Relaxed structures from a DFT study of H2O adsorbed on W(110)

They can include metastable forms and reference structures, such as a clean host or a free molecule. Learned potentials proposed many of the starting structures, and made any amorphous part.

A slab (H2OW64), relaxed in rev-vdW-DF2 with the first 32 atoms held:
67
Lattice="10.9878 0 0 -3.6626 10.3594 0 0 0 22.5" pbc="T T F"
W 0 0 6
W 2.747 0 6
W 5.494 0 6
W 8.241 0 6
W -0.916 2.59 6
W 1.831 2.59 6
W 4.578 2.59 6
W 7.325 2.59 6
W -1.831 5.18 6
W 0.916 5.18 6
W 3.663 5.18 6
W 6.41 5.18 6
W -2.747 7.769 6
W 0 7.769 6
W 2.747 7.769 6
W 5.494 7.769 6
W 0.916 1.295 8.243
W 3.663 1.295 8.243
W 6.41 1.295 8.243
W 9.156 1.295 8.243
W 0 3.885 8.243
W 2.747 3.885 8.243
W 5.494 3.885 8.243
W 8.241 3.885 8.243
W -0.916 6.475 8.243
W 1.831 6.475 8.243
W 4.578 6.475 8.243
W 7.325 6.475 8.243
W -1.831 9.064 8.243
W 0.916 9.064 8.243
W 3.663 9.064 8.243
W 6.41 9.064 8.243
W 0 0 10.489
W 5.494 0.001 10.489
W 8.24 0 10.488
W -0.915 2.59 10.488
W 1.83 2.587 10.486
W 4.579 2.591 10.486
W 7.325 2.59 10.491
W 0.916 5.181 10.49
W 3.651 5.188 10.492
W 6.409 5.179 10.486
W 9.155 5.179 10.489
W -2.746 7.77 10.486
W 0.011 7.762 10.494
W 2.746 7.769 10.49
W 5.496 7.772 10.486
W -0.916 10.358 10.486
W 2.741 3.868 12.639
W -0.929 6.464 12.644
W 4.592 6.485 12.64
W 0.921 9.081 12.644
W 0.916 1.292 12.659
W 3.663 1.296 12.656
W 6.411 1.3 12.66
W 9.157 1.295 12.663
W -0.008 3.87 12.655
W 5.488 3.889 12.66
W 8.237 3.882 12.66
W 1.826 6.478 12.743
W 7.325 6.474 12.656
W -1.827 9.062 12.656
W 3.674 9.077 12.655
W 6.413 9.065 12.659
O 1.815 6.484 15.029
H 1.764 5.55 15.321
H 2.682 6.835 15.323

A slab (H2OW64), relaxed in rev-vdW-DF2 with the first 32 atoms held:
67
Lattice="10.9878 0 0 -3.6626 10.3594 0 0 0 22.5" pbc="T T F"
W 0 0 6
W 2.747 0 6
W 5.494 0 6
W 8.241 0 6
W -0.916 2.59 6
W 1.831 2.59 6
W 4.578 2.59 6
W 7.325 2.59 6
W -1.831 5.18 6
W 0.916 5.18 6
W 3.663 5.18 6
W 6.41 5.18 6
W -2.747 7.769 6
W 0 7.769 6
W 2.747 7.769 6
W 5.494 7.769 6
W 0.916 1.295 8.243
W 3.663 1.295 8.243
W 6.41 1.295 8.243
W 9.156 1.295 8.243
W 0 3.885 8.243
W 2.747 3.885 8.243
W 5.494 3.885 8.243
W 8.241 3.885 8.243
W -0.916 6.475 8.243
W 1.831 6.475 8.243
W 4.578 6.475 8.243
W 7.325 6.475 8.243
W -1.831 9.064 8.243
W 0.916 9.064 8.243
W 3.663 9.064 8.243
W 6.41 9.064 8.243
W 2.747 0.005 10.493
W 5.486 0.006 10.493
W 8.239 0.001 10.489
W 10.983 0 10.491
W -0.908 2.584 10.493
W 1.831 2.585 10.493
W 4.583 2.59 10.491
W 7.327 2.589 10.489
W -1.831 5.177 10.488
W 0.913 5.181 10.482
W 3.665 5.184 10.483
W 6.409 5.178 10.491
W 0.002 7.768 10.482
W 2.746 7.772 10.488
W 5.494 7.771 10.491
W 8.238 7.766 10.483
W 2.763 3.927 12.623
W -1.848 9.022 12.623
W 0.899 1.313 12.687
W 3.679 1.277 12.688
W 6.398 1.296 12.659
W 9.168 1.294 12.659
W 0.018 3.895 12.663
W 5.499 3.895 12.661
W 8.245 3.881 12.657
W -0.91 6.462 12.658
W 1.826 6.487 12.658
W 4.582 6.48 12.662
W 7.322 6.469 12.662
W 0.898 9.054 12.663
W 3.658 9.068 12.657
W 6.404 9.055 12.662
O 2.291 1.295 14.691
H 2.354 0.485 15.247
H 2.231 2.104 15.249
